Relaxed structures from a DFT study of these cases:
- RuO4 adsorbed on a full inhibitor layer of 1,3-dimethylimidazol-2-ylidene (bound by IMe + H* → C5H9N2*; 0.7 per nm²) on methylated amorphous SiO2 (a model of SiOCH), with 2.8 Si-CH3 and 1.4 OH per nm²
- the reaction [C5H9N2]* + RuO4 → [C5H9N2]O2RuO2* at a full inhibitor layer of 1,3-dimethylimidazol-2-ylidene (bound by IMe + H* → C5H9N2*; 0.7 per nm²) on methylated amorphous SiO2 (a model of SiOCH), with 2.8 Si-CH3 and 1.4 OH per nm²
- the reaction C-H* + RuO4 → C-(RuO4·H)* at a full inhibitor layer of 1,3-dimethylimidazol-2-ylidene (bound by IMe + H* → C5H9N2*; 0.7 per nm²) on methylated amorphous SiO2 (a model of SiOCH), with 2.8 Si-CH3 and 1.4 OH per nm²

They can include metastable forms and reference structures, such as a clean host or a free molecule. Learned potentials proposed many of the starting structures, and made any amorphous part.

A slab (C9H28N2O60RuSi29), relaxed in r2SCAN+rVV10 with the first 34 atoms held:
129
Lattice="12.0481 0 0 -0.1842 12.0409 0 0 0 27.5" pbc="T T F"
H 6.495 8.504 6
H 1.397 2.37 6.221
H 5.891 4.253 6.189
H 11.44 11.547 6.235
O 0.269 11.591 6.618
O 0.771 2.226 6.933
O 8.161 3.645 7.092
H 10.633 4.226 7.212
Si 6.606 3.958 7.436
Si 6.571 8.685 7.449
Si 0.771 0.764 7.654
O 7.192 10.182 7.743
H 2.94 4.14 7.884
Si 9.444 3.98 8.027
O 5.941 2.668 8.148
O 7.549 7.546 8.092
O 5.076 8.57 8.086
O 2.237 0.405 8.21
O 6.488 5.182 8.481
O 9.145 0.083 8.704
O 11.695 0.874 8.784
O 9.067 5.368 8.81
O 3.884 10.753 8.875
O 9.703 2.679 8.951
Si 7.654 6.183 8.968
Si 7.948 10.878 9
Si 3.326 0.06 9.347
Si 10.2 1.178 9.301
Si 4.285 9.267 9.312
O 8.806 9.659 9.647
O 2.968 8.441 9.835
O 6.863 11.426 10.101
O 5.329 9.28 10.562
O 2.308 11.819 10.685
Si 3.032 4.29 9.326
O 3.065 5.885 9.471
O 4.465 1.16 9.655
Si 5.372 2.496 9.656
O 4.388 3.727 10.003
O 1.81 3.596 10.133
O 7.306 6.436 10.524
Si 2.854 7.025 10.56
O 6.555 2.579 10.748
O 10.349 1.108 10.9
O 1.391 6.785 11.217
Si 9.132 9.45 11.239
O 11.704 3.308 11.481
Si 1.262 3.317 11.631
O 4.105 7.068 11.602
O 10.597 10.011 11.565
Si 7.083 11.51 11.718
O 9.017 3.178 11.786
O 8.979 7.932 11.761
Si 10.437 2.387 11.901
Si 4.991 8.413 11.932
Si 7.582 2.42 11.998
Si 7.669 6.996 11.998
Si 1.948 0.285 12.111
O 7.999 0.857 12.054
O 8.076 10.308 12.103
O 1.925 1.929 12.206
O 0.263 11.821 12.288
H 4.389 4.066 12.464
O 6.393 7.887 12.538
O 1.674 4.579 12.61
Si 1.117 6.124 12.671
O 5.826 11.417 12.73
Si 11.355 10.652 12.834
O 4.041 9.288 12.906
O 7.953 5.821 13.05
O 11.647 6.115 13.217
H 4.13 5.629 13.262
O 2.655 11.611 13.265
O 10.801 1.891 13.382
O 6.902 2.796 13.395
C 4.597 4.657 13.352
O 0.2 9.423 13.404
H 5.673 4.762 13.459
O 1.882 7.175 13.677
O 10.361 11.357 13.918
Si 3.363 10.314 13.962
H 4.333 1.916 14.103
Si 1.08 8.456 14.352
Si 5.98 11.502 14.406
Si 10.316 0.838 14.51
N 4.039 4.001 14.524
Si 8.359 5.415 14.609
C 3.958 2.691 14.748
H 6.989 9.291 14.654
O 8.598 3.841 14.812
Si 11.287 6.296 14.829
H 8.235 10.532 14.774
O 6.355 0.959 14.897
O 8.828 1.251 14.936
Si 7.542 2.332 14.916
O 2.282 9.449 14.871
O 4.497 10.941 14.916
O 9.688 6.339 14.951
C 7.211 10.286 15.043
O -0.001 7.7 15.32
H 11.289 3.993 15.524
H 0.901 4.609 15.538
C 3.526 4.67 15.608
H 3.445 5.742 15.611
H 6.071 5.703 15.554
H 7.009 7.2 15.573
C 7.062 6.121 15.732
O 4.727 8.095 15.663
O 11.321 0.918 15.799
C 11.916 4.851 15.782
N 3.405 2.504 15.949
H 3.759 0.463 16.138
H 7.141 10.257 16.135
H 2.051 0.952 16.329
C 3.088 1.213 16.547
H 11.06 1.569 16.454
H 6.05 3.541 16.492
C 3.131 3.73 16.506
C 6.892 2.851 16.598
H 7.321 5.938 16.776
H 11.846 5.028 16.858
H 6.537 1.987 17.16
H 7.652 3.381 17.173
Ru 4.097 8.248 17.217
O 2.643 7.394 17.32
H 2.661 3.825 17.468
H 3.236 1.285 17.622
O 3.87 9.869 17.604
O 5.204 7.577 18.294

A slab (C9H28N2O60RuSi29), relaxed in r2SCAN+rVV10 with the first 34 atoms held:
129
Lattice="12.0481 0 0 -0.1842 12.0409 0 0 0 27.5" pbc="T T F"
H 6.495 8.504 6
H 1.397 2.37 6.221
H 5.891 4.253 6.189
H 11.44 11.547 6.235
O 0.269 11.591 6.618
O 0.771 2.226 6.933
O 8.161 3.645 7.092
H 10.633 4.226 7.212
Si 6.606 3.958 7.436
Si 6.571 8.685 7.449
Si 0.771 0.764 7.654
O 7.192 10.182 7.743
H 2.94 4.14 7.884
Si 9.444 3.98 8.027
O 5.941 2.668 8.148
O 7.549 7.546 8.092
O 5.076 8.57 8.086
O 2.237 0.405 8.21
O 6.488 5.182 8.481
O 9.145 0.083 8.704
O 11.695 0.874 8.784
O 9.067 5.368 8.81
O 3.884 10.753 8.875
O 9.703 2.679 8.951
Si 7.654 6.183 8.968
Si 7.948 10.878 9
Si 3.326 0.06 9.347
Si 10.2 1.178 9.301
Si 4.285 9.267 9.312
O 8.806 9.659 9.647
O 2.968 8.441 9.835
O 6.863 11.426 10.101
O 5.329 9.28 10.562
O 2.308 11.819 10.685
Si 3.033 4.291 9.326
O 3.067 5.886 9.47
O 4.465 1.16 9.655
Si 5.372 2.496 9.655
O 4.387 3.726 10.004
O 1.809 3.6 10.133
O 7.307 6.436 10.525
Si 2.855 7.025 10.56
O 6.556 2.58 10.747
O 10.35 1.109 10.9
O 1.393 6.784 11.219
Si 9.131 9.451 11.239
O 11.705 3.309 11.484
Si 1.263 3.319 11.632
O 4.106 7.068 11.603
O 10.596 10.012 11.564
Si 7.082 11.512 11.718
O 9.017 3.179 11.786
O 8.979 7.932 11.762
Si 10.437 2.388 11.901
Si 4.991 8.413 11.932
Si 7.582 2.422 11.997
Si 7.669 6.996 11.998
Si 1.947 0.287 12.109
O 7.999 0.859 12.053
O 8.075 10.309 12.103
O 1.928 1.931 12.205
O 0.26 11.827 12.283
H 4.385 4.086 12.484
O 6.393 7.887 12.539
O 1.676 4.579 12.613
Si 1.119 6.124 12.673
O 5.825 11.421 12.729
Si 11.356 10.655 12.83
O 4.042 9.288 12.907
O 7.953 5.822 13.051
O 11.649 6.115 13.218
H 4.127 5.64 13.3
O 2.652 11.612 13.265
O 10.8 1.892 13.383
O 6.899 2.798 13.393
C 4.596 4.668 13.377
O 0.209 9.43 13.395
H 5.672 4.772 13.481
O 1.882 7.176 13.679
O 10.363 11.358 13.917
Si 3.363 10.315 13.96
H 4.27 1.917 14.068
Si 1.079 8.461 14.349
Si 5.977 11.508 14.406
Si 10.312 0.838 14.509
N 4.043 3.997 14.544
Si 8.359 5.412 14.609
C 3.932 2.685 14.74
H 6.98 9.297 14.655
O 8.596 3.838 14.81
Si 11.289 6.301 14.829
H 8.232 10.532 14.773
O 6.347 0.966 14.897
O 8.822 1.248 14.931
Si 7.539 2.333 14.914
O 2.282 9.451 14.872
O 4.496 10.943 14.915
O 9.69 6.332 14.952
C 7.207 10.292 15.043
O -0.01 7.714 15.313
H 11.412 3.976 15.472
H 0.961 4.726 15.629
H 6.077 5.698 15.579
H 7.006 7.2 15.567
C 3.563 4.653 15.65
H 3.515 5.726 15.682
C 7.068 6.123 15.737
O 4.728 8.114 15.711
O 11.312 0.922 15.801
C 11.943 4.877 15.792
N 3.389 2.485 15.944
H 3.731 0.44 16.141
H 7.137 10.263 16.135
H 2.014 0.931 16.239
C 3.038 1.189 16.514
H 11.027 1.548 16.471
H 6.038 3.52 16.5
C 3.155 3.703 16.532
C 6.896 2.848 16.601
H 7.342 5.955 16.78
H 11.776 5.022 16.862
H 6.562 1.979 17.167
H 7.649 3.394 17.168
Ru 4.037 8.287 17.236
O 2.585 7.425 17.294
H 2.703 3.788 17.503
H 3.125 1.257 17.596
O 3.79 9.911 17.595
O 5.102 7.635 18.365

A slab (C9H28N2O60RuSi29), relaxed in r2SCAN+rVV10 with the first 34 atoms held:
129
Lattice="12.0481 0 0 -0.1842 12.0409 0 0 0 27.5" pbc="T T F"
H 6.495 8.504 6
H 1.397 2.37 6.221
H 5.891 4.253 6.189
H 11.44 11.547 6.235
O 0.269 11.591 6.618
O 0.771 2.226 6.933
O 8.161 3.645 7.092
H 10.633 4.226 7.212
Si 6.606 3.958 7.436
Si 6.571 8.685 7.449
Si 0.771 0.764 7.654
O 7.192 10.182 7.743
H 2.94 4.14 7.884
Si 9.444 3.98 8.027
O 5.941 2.668 8.148
O 7.549 7.546 8.092
O 5.076 8.57 8.086
O 2.237 0.405 8.21
O 6.488 5.182 8.481
O 9.145 0.083 8.704
O 11.695 0.874 8.784
O 9.067 5.368 8.81
O 3.884 10.753 8.875
O 9.703 2.679 8.951
Si 7.654 6.183 8.968
Si 7.948 10.878 9
Si 3.326 0.06 9.347
Si 10.2 1.178 9.301
Si 4.285 9.267 9.312
O 8.806 9.659 9.647
O 2.968 8.441 9.835
O 6.863 11.426 10.101
O 5.329 9.28 10.562
O 2.308 11.819 10.685
Si 3.035 4.29 9.325
O 3.078 5.885 9.459
O 4.466 1.159 9.655
Si 5.372 2.496 9.656
O 4.387 3.725 10.009
O 1.809 3.6 10.131
O 7.316 6.435 10.527
Si 2.862 7.021 10.552
O 6.56 2.58 10.742
O 10.352 1.109 10.901
O 1.397 6.772 11.201
Si 9.132 9.457 11.238
O 11.707 3.307 11.489
Si 1.267 3.316 11.631
O 4.113 7.062 11.596
O 10.593 10.033 11.555
Si 7.078 11.512 11.719
O 9.017 3.178 11.789
O 8.987 7.938 11.763
Si 10.437 2.387 11.904
Si 4.996 8.408 11.93
Si 7.58 2.423 11.997
Si 7.68 6.998 12
Si 1.96 0.284 12.116
O 7.994 0.859 12.057
O 8.071 10.308 12.102
O 1.93 1.928 12.204
O 0.28 11.811 12.314
O 6.399 7.884 12.538
H 4.356 4.168 12.555
O 1.686 4.577 12.608
Si 1.128 6.122 12.659
O 5.821 11.42 12.731
Si 11.35 10.65 12.837
O 4.051 9.281 12.91
O 7.974 5.831 13.058
O 11.66 6.112 13.209
O 2.69 11.624 13.261
O 10.795 1.89 13.386
O 6.891 2.805 13.389
H 4.129 5.714 13.399
O 0.161 9.398 13.404
C 4.592 4.735 13.451
H 5.671 4.827 13.534
O 1.891 7.183 13.654
O 10.354 11.358 13.918
Si 3.371 10.31 13.961
H 4.197 1.98 14.067
Si 1.08 8.453 14.338
Si 5.973 11.513 14.407
Si 10.298 0.837 14.509
N 4.056 4.051 14.619
Si 8.379 5.411 14.615
H 6.96 9.305 14.704
H 8.233 10.522 14.712
C 3.911 2.737 14.777
O 8.592 3.835 14.811
Si 11.321 6.274 14.827
O 2.261 9.468 14.843
O 6.325 0.975 14.893
O 8.805 1.243 14.922
Si 7.527 2.334 14.911
O 4.506 10.916 14.933
O 9.725 6.307 14.967
C 7.219 10.311 15.042
O 0.032 7.676 15.328
H 11.458 3.933 15.402
H 1.006 4.681 15.576
H 6.103 5.754 15.58
H 7.077 7.229 15.587
C -0.06 4.825 15.749
C 7.105 6.148 15.744
O 4.527 7.957 15.708
O 11.289 0.924 15.809
C 3.639 4.684 15.765
H 3.648 5.757 15.842
N 3.404 2.513 15.992
H 3.689 0.454 16.098
H 7.205 10.327 16.135
H 1.992 0.99 16.281
C 3.033 1.208 16.526
H 10.996 1.547 16.477
H 6.092 3.586 16.513
C 6.899 2.853 16.602
C 3.232 3.718 16.628
H 11.825 4.933 16.824
H 7.371 5.963 16.787
H 6.506 1.998 17.154
H 7.687 3.337 17.179
Ru 4.496 8.32 17.354
H 3.164 1.23 17.606
H 2.826 3.784 17.622
O 3.491 9.638 17.63
O 6.051 8.673 17.884
O 3.9 6.973 18.177

A slab (C9H28N2O56Si29), relaxed in r2SCAN+rVV10 with the first 34 atoms held:
124
Lattice="12.0481 0 0 -0.1842 12.0409 0 0 0 25" pbc="T T F"
H 6.495 8.504 6
H 1.397 2.37 6.221
H 5.891 4.253 6.189
H 11.44 11.547 6.235
O 0.269 11.591 6.618
O 0.771 2.226 6.933
O 8.161 3.645 7.092
H 10.633 4.226 7.212
Si 6.606 3.958 7.436
Si 6.571 8.685 7.449
Si 0.771 0.764 7.654
O 7.192 10.182 7.744
H 2.94 4.14 7.884
Si 9.444 3.98 8.027
O 5.941 2.668 8.148
O 7.549 7.546 8.092
O 5.076 8.57 8.086
O 2.237 0.405 8.21
O 6.488 5.182 8.481
O 9.145 0.083 8.704
O 11.695 0.874 8.784
O 9.067 5.368 8.81
O 3.884 10.753 8.875
O 9.703 2.679 8.951
Si 7.654 6.183 8.968
Si 7.948 10.878 9.001
Si 3.326 0.06 9.347
Si 10.2 1.178 9.301
Si 4.285 9.267 9.312
O 8.806 9.659 9.647
O 2.968 8.441 9.835
O 6.863 11.426 10.101
O 5.329 9.28 10.562
O 2.308 11.819 10.685
Si 3.037 4.29 9.325
O 3.081 5.885 9.463
O 4.466 1.158 9.656
Si 5.373 2.496 9.655
O 4.388 3.724 10.008
O 1.812 3.6 10.132
O 7.311 6.435 10.525
Si 2.86 7.021 10.555
O 6.561 2.583 10.742
O 10.35 1.107 10.9
O 1.393 6.77 11.2
Si 9.13 9.457 11.24
O 11.708 3.305 11.481
Si 1.266 3.314 11.629
O 4.108 7.068 11.601
O 10.594 10.021 11.566
Si 7.077 11.517 11.72
O 9.02 3.181 11.785
O 8.983 7.938 11.76
Si 10.438 2.388 11.9
Si 4.998 8.411 11.931
Si 7.581 2.429 11.997
Si 7.679 6.996 11.996
Si 1.952 0.28 12.113
O 7.995 0.864 12.055
O 8.072 10.313 12.103
O 1.93 1.925 12.207
O 0.267 11.818 12.298
O 6.4 7.882 12.537
H 4.376 4.164 12.553
O 1.681 4.575 12.611
Si 1.119 6.12 12.658
O 5.82 11.431 12.733
Si 11.352 10.652 12.839
O 4.068 9.278 12.93
O 7.97 5.825 13.049
O 11.649 6.113 13.204
O 2.666 11.605 13.262
O 10.799 1.893 13.383
O 6.896 2.817 13.388
C 4.595 4.739 13.448
H 4.126 5.713 13.381
O 0.185 9.418 13.413
H 5.671 4.837 13.546
O 1.885 7.176 13.656
O 10.36 11.362 13.923
H 4.135 1.991 14.028
Si 3.371 10.308 13.973
Si 1.086 8.453 14.345
Si 5.965 11.529 14.411
Si 10.299 0.843 14.507
N 4.045 4.055 14.611
Si 8.365 5.418 14.611
C 3.864 2.743 14.748
H 6.971 9.324 14.686
O 8.597 3.844 14.811
Si 11.302 6.284 14.819
H 8.228 10.554 14.755
O 6.321 0.993 14.892
O 8.805 1.25 14.915
Si 7.53 2.345 14.909
O 2.286 9.441 14.861
O 4.495 10.944 14.932
O 9.704 6.327 14.96
C 7.207 10.326 15.049
O 0.019 7.682 15.321
H 11.417 3.946 15.425
H 6.866 7.172 15.472
H 0.975 4.679 15.565
C 11.961 4.837 15.749
H 6.124 5.58 15.683
C 7.064 6.129 15.726
O 11.285 0.938 15.811
C 3.632 4.683 15.762
H 3.675 5.753 15.865
H 3.575 0.451 16.043
N 3.337 2.515 15.953
H 7.156 10.317 16.141
H 1.884 1.023 16.194
C 2.924 1.213 16.464
H 10.984 1.571 16.467
H 5.96 3.376 16.541
C 6.908 2.835 16.612
C 3.19 3.714 16.605
H 11.813 4.965 16.824
H 7.407 6.096 16.763
H 7.605 3.481 17.143
H 6.71 1.937 17.199
H 3.031 1.222 17.546
H 2.772 3.773 17.593

A slab (C9H28N2O56Si29), relaxed in r2SCAN+rVV10 with the first 34 atoms held:
124
Lattice="12.0481 0 0 -0.1842 12.0409 0 0 0 25" pbc="T T F"
H 6.495 8.504 6
H 1.397 2.37 6.221
H 5.891 4.253 6.189
H 11.44 11.547 6.235
O 0.269 11.591 6.618
O 0.771 2.226 6.933
O 8.161 3.645 7.092
H 10.633 4.226 7.212
Si 6.606 3.958 7.436
Si 6.571 8.685 7.449
Si 0.771 0.764 7.654
O 7.192 10.182 7.744
H 2.94 4.14 7.884
Si 9.444 3.98 8.027
O 5.941 2.668 8.148
O 7.549 7.546 8.092
O 5.076 8.57 8.086
O 2.237 0.405 8.21
O 6.488 5.182 8.481
O 9.145 0.083 8.704
O 11.695 0.874 8.784
O 9.067 5.368 8.81
O 3.884 10.753 8.875
O 9.703 2.679 8.951
Si 7.654 6.183 8.968
Si 7.948 10.878 9.001
Si 3.326 0.06 9.347
Si 10.2 1.178 9.301
Si 4.285 9.267 9.312
O 8.806 9.659 9.647
O 2.968 8.441 9.835
O 6.863 11.426 10.101
O 5.329 9.28 10.562
O 2.308 11.819 10.685
Si 3.036 4.288 9.325
O 3.074 5.883 9.463
O 4.465 1.16 9.655
Si 5.373 2.496 9.656
O 4.39 3.726 10.008
O 1.815 3.593 10.133
O 7.31 6.435 10.524
Si 2.858 7.021 10.553
O 6.56 2.578 10.744
O 10.349 1.107 10.901
O 1.392 6.772 11.201
Si 9.132 9.455 11.239
O 11.709 3.302 11.483
Si 1.267 3.31 11.631
O 4.108 7.066 11.596
O 10.594 10.021 11.569
Si 7.078 11.513 11.72
O 9.019 3.177 11.788
O 8.984 7.935 11.759
Si 10.438 2.386 11.902
Si 4.997 8.408 11.929
Si 7.581 2.423 11.998
Si 7.678 6.996 11.995
Si 1.955 0.277 12.116
O 7.995 0.859 12.059
O 8.071 10.309 12.102
O 1.93 1.922 12.21
O 0.27 11.813 12.305
H 4.375 4.151 12.517
O 6.399 7.88 12.536
O 1.679 4.574 12.608
Si 1.117 6.118 12.657
O 5.819 11.424 12.73
Si 11.35 10.651 12.844
O 4.065 9.271 12.929
O 7.969 5.824 13.048
O 11.647 6.109 13.207
H 4.138 5.705 13.336
O 2.669 11.6 13.263
O 10.798 1.893 13.385
O 6.894 2.81 13.39
C 4.6 4.729 13.409
O 0.176 9.413 13.423
H 5.677 4.819 13.506
O 1.883 7.173 13.655
O 10.354 11.363 13.923
Si 3.371 10.302 13.972
H 4.244 1.984 14.065
Si 1.085 8.448 14.348
Si 5.97 11.516 14.408
Si 10.301 0.844 14.512
N 4.045 4.059 14.577
Si 8.357 5.427 14.613
H 6.994 9.317 14.638
C 3.915 2.745 14.75
O 8.58 3.852 14.822
Si 11.298 6.278 14.822
H 8.235 10.559 14.774
O 6.331 0.978 14.892
O 8.812 1.26 14.93
Si 7.526 2.343 14.914
O 2.285 9.436 14.861
O 4.499 10.933 14.931
O 9.7 6.331 14.962
C 7.211 10.309 15.039
O 0.026 7.669 15.327
H 0.888 4.533 15.445
H 11.258 3.978 15.531
H 6.966 7.23 15.527
H 6.075 5.707 15.573
C 3.579 4.704 15.698
C 11.928 4.814 15.75
C 7.055 6.158 15.715
O 11.293 0.929 15.811
H 3.569 5.778 15.764
N 3.371 2.532 15.949
H 3.637 0.473 16.037
H 7.134 10.266 16.129
H 1.953 1.026 16.287
C 3.005 1.231 16.494
H 10.995 1.548 16.481
H 6.037 3.543 16.501
C 6.882 2.855 16.601
C 3.157 3.743 16.561
H 11.927 4.993 16.827
H 7.328 6.022 16.764
H 6.532 1.989 17.163
H 7.644 3.387 17.173
H 2.708 3.814 17.534
H 3.18 1.245 17.568

A slab (C9H28N2O56Si29), relaxed in r2SCAN+rVV10 with the first 34 atoms held:
124
Lattice="12.0481 0 0 -0.1842 12.0409 0 0 0 25" pbc="T T F"
H 6.495 8.504 6
H 1.397 2.37 6.221
H 5.891 4.253 6.189
H 11.44 11.547 6.235
O 0.269 11.591 6.618
O 0.771 2.226 6.933
O 8.161 3.645 7.092
H 10.633 4.226 7.212
Si 6.606 3.958 7.436
Si 6.571 8.685 7.449
Si 0.771 0.764 7.654
O 7.192 10.182 7.744
H 2.94 4.14 7.884
Si 9.444 3.98 8.027
O 5.941 2.668 8.148
O 7.549 7.546 8.092
O 5.076 8.57 8.086
O 2.237 0.405 8.21
O 6.488 5.182 8.481
O 9.145 0.083 8.704
O 11.695 0.874 8.784
O 9.067 5.368 8.81
O 3.884 10.753 8.875
O 9.703 2.679 8.951
Si 7.654 6.183 8.968
Si 7.948 10.878 9.001
Si 3.326 0.06 9.347
Si 10.2 1.178 9.301
Si 4.285 9.267 9.312
O 8.806 9.659 9.647
O 2.968 8.441 9.835
O 6.863 11.426 10.101
O 5.329 9.28 10.562
O 2.308 11.819 10.685
Si 3.035 4.289 9.325
O 3.071 5.884 9.465
O 4.465 1.16 9.656
Si 5.372 2.497 9.656
O 4.389 3.726 10.007
O 1.813 3.593 10.132
O 7.309 6.437 10.523
Si 2.857 7.022 10.555
O 6.558 2.582 10.745
O 10.349 1.106 10.9
O 1.393 6.775 11.207
Si 9.131 9.456 11.24
O 11.708 3.304 11.481
Si 1.266 3.311 11.63
O 4.109 7.066 11.598
O 10.594 10.02 11.568
Si 7.078 11.515 11.72
O 9.019 3.179 11.785
O 8.983 7.936 11.76
Si 10.438 2.387 11.899
Si 4.997 8.409 11.93
Si 7.581 2.427 11.998
Si 7.677 6.996 11.994
Si 1.954 0.277 12.115
O 7.994 0.863 12.056
O 8.072 10.311 12.103
O 1.928 1.923 12.209
O 0.271 11.813 12.302
H 4.416 4.151 12.536
O 6.399 7.881 12.537
O 1.679 4.574 12.609
Si 1.118 6.119 12.662
O 5.821 11.428 12.733
Si 11.354 10.648 12.842
O 4.064 9.273 12.928
O 7.966 5.82 13.043
O 11.648 6.111 13.208
O 2.671 11.604 13.263
O 10.8 1.892 13.381
O 6.897 2.813 13.391
C 4.602 4.734 13.434
H 4.111 5.696 13.353
O 0.183 9.41 13.414
H 5.673 4.861 13.554
O 1.884 7.171 13.662
O 10.362 11.358 13.926
H 4.177 1.979 14.017
Si 3.373 10.304 13.973
Si 1.086 8.449 14.349
Si 5.97 11.523 14.412
Si 10.305 0.841 14.507
N 4.044 4.044 14.588
Si 8.359 5.416 14.606
C 3.878 2.73 14.726
H 6.981 9.318 14.682
H 8.234 10.552 14.749
O 8.601 3.844 14.81
Si 11.29 6.287 14.82
O 6.328 0.986 14.895
O 8.813 1.249 14.918
Si 7.536 2.342 14.911
O 2.285 9.439 14.86
O 4.5 10.935 14.931
O 9.691 6.339 14.953
C 7.215 10.32 15.047
O 0.018 7.678 15.324
H 11.361 3.951 15.402
H 6.763 7.12 15.41
H 0.929 4.652 15.598
C 3.6 4.671 15.727
H 6.143 5.493 15.729
C 7.04 6.109 15.716
O 11.299 0.934 15.804
C 11.914 4.826 15.756
H 3.625 5.742 15.825
N 3.327 2.499 15.92
H 3.613 0.444 16.054
H 1.903 0.974 16.119
H 7.167 10.309 16.139
C 2.925 1.195 16.432
H 11.047 1.616 16.43
C 6.914 2.825 16.617
H 5.938 3.314 16.559
C 3.152 3.699 16.565
H 7.411 6.158 16.742
H 11.733 4.941 16.826
H 7.587 3.505 17.136
H 6.771 1.92 17.21
H 2.98 1.225 17.518
H 2.712 3.756 17.544

A slab (C9H28N2O60RuSi29), relaxed in r2SCAN+rVV10 with the first 34 atoms held:
129
Lattice="12.0481 0 0 -0.1842 12.0409 0 0 0 27.5" pbc="T T F"
H 6.495 8.504 6
H 1.397 2.37 6.221
H 5.891 4.253 6.189
H 11.44 11.547 6.235
O 0.269 11.591 6.618
O 0.771 2.226 6.933
O 8.161 3.645 7.092
H 10.633 4.226 7.212
Si 6.606 3.958 7.436
Si 6.571 8.685 7.449
Si 0.771 0.764 7.654
O 7.192 10.182 7.743
H 2.94 4.14 7.884
Si 9.444 3.98 8.027
O 5.941 2.668 8.148
O 7.549 7.546 8.092
O 5.076 8.57 8.086
O 2.237 0.405 8.21
O 6.488 5.182 8.481
O 9.145 0.083 8.704
O 11.695 0.874 8.784
O 9.067 5.368 8.81
O 3.884 10.753 8.875
O 9.703 2.679 8.951
Si 7.654 6.183 8.968
Si 7.948 10.878 9
Si 3.326 0.06 9.347
Si 10.2 1.178 9.301
Si 4.285 9.267 9.312
O 8.806 9.659 9.647
O 2.968 8.441 9.835
O 6.863 11.426 10.101
O 5.329 9.28 10.562
O 2.308 11.819 10.685
Si 3.042 4.286 9.322
O 3.104 5.883 9.443
O 4.466 1.157 9.652
Si 5.373 2.493 9.655
O 4.388 3.719 10.012
O 1.812 3.605 10.129
O 7.311 6.433 10.526
Si 2.877 7.014 10.535
O 6.56 2.576 10.739
O 10.348 1.104 10.9
O 1.399 6.758 11.154
Si 9.124 9.459 11.245
O 11.695 3.308 11.465
Si 1.253 3.305 11.618
O 4.112 7.06 11.593
O 10.579 10.028 11.606
Si 7.068 11.515 11.722
O 9.006 3.181 11.778
O 8.982 7.936 11.758
Si 10.424 2.391 11.89
Si 4.996 8.407 11.93
Si 7.571 2.424 12.001
Si 7.676 6.996 11.997
Si 1.95 0.267 12.119
O 7.989 0.861 12.057
O 8.057 10.306 12.103
O 1.906 1.916 12.2
O 0.276 11.78 12.323
O 6.397 7.88 12.536
H 4.333 4.157 12.612
O 1.653 4.573 12.602
Si 1.116 6.124 12.608
O 5.81 11.427 12.731
O 4.059 9.266 12.927
Si 11.333 10.652 12.888
O 7.971 5.833 13.056
O 11.631 6.147 13.127
O 2.671 11.595 13.262
O 10.791 1.913 13.375
O 6.878 2.814 13.386
H 4.091 5.72 13.416
C 4.56 4.747 13.496
O 0.111 9.386 13.494
H 5.638 4.848 13.578
O 1.875 7.175 13.612
Si 3.372 10.299 13.975
O 10.369 11.391 13.974
H 4.151 2.009 14.135
Si 1.086 8.427 14.349
Si 5.96 11.52 14.413
Si 10.304 0.885 14.531
Si 8.345 5.412 14.619
H 6.994 9.325 14.649
H 11.643 3.875 14.723
N 4.025 4.083 14.676
Si 11.285 6.244 14.736
C 3.871 2.77 14.842
O 8.578 3.843 14.803
H 8.23 10.576 14.768
O 6.312 0.985 14.89
O 8.795 1.258 14.906
Si 7.511 2.339 14.913
O 2.28 9.419 14.851
O 4.494 10.928 14.936
O 9.713 6.299 14.965
C 7.209 10.321 15.042
O 0.071 7.566 15.34
H 1.007 4.604 15.473
C 11.959 4.635 15.453
H 6.091 5.722 15.632
H 6.997 7.236 15.552
C 7.079 6.164 15.743
O 11.305 1.049 15.809
C 3.623 4.725 15.824
H 3.657 5.796 15.916
N 3.373 2.556 16.061
H 7.141 10.286 16.132
H 3.674 0.503 16.208
H 1.966 1.027 16.336
H 11.154 1.849 16.326
H 6.073 3.577 16.523
C 2.999 1.256 16.607
C 6.894 2.859 16.605
C 3.216 3.764 16.697
O 11.404 4.171 16.691
H 7.381 6.03 16.783
H 0.762 6.435 16.902
H 6.521 2.002 17.164
H 7.681 3.357 17.172
H 3.091 1.302 17.689
H 2.818 3.83 17.695
O 0.951 6.15 17.812
Ru 11.917 4.733 18.401
O 0.896 3.526 18.982
O 10.59 5.392 19.175
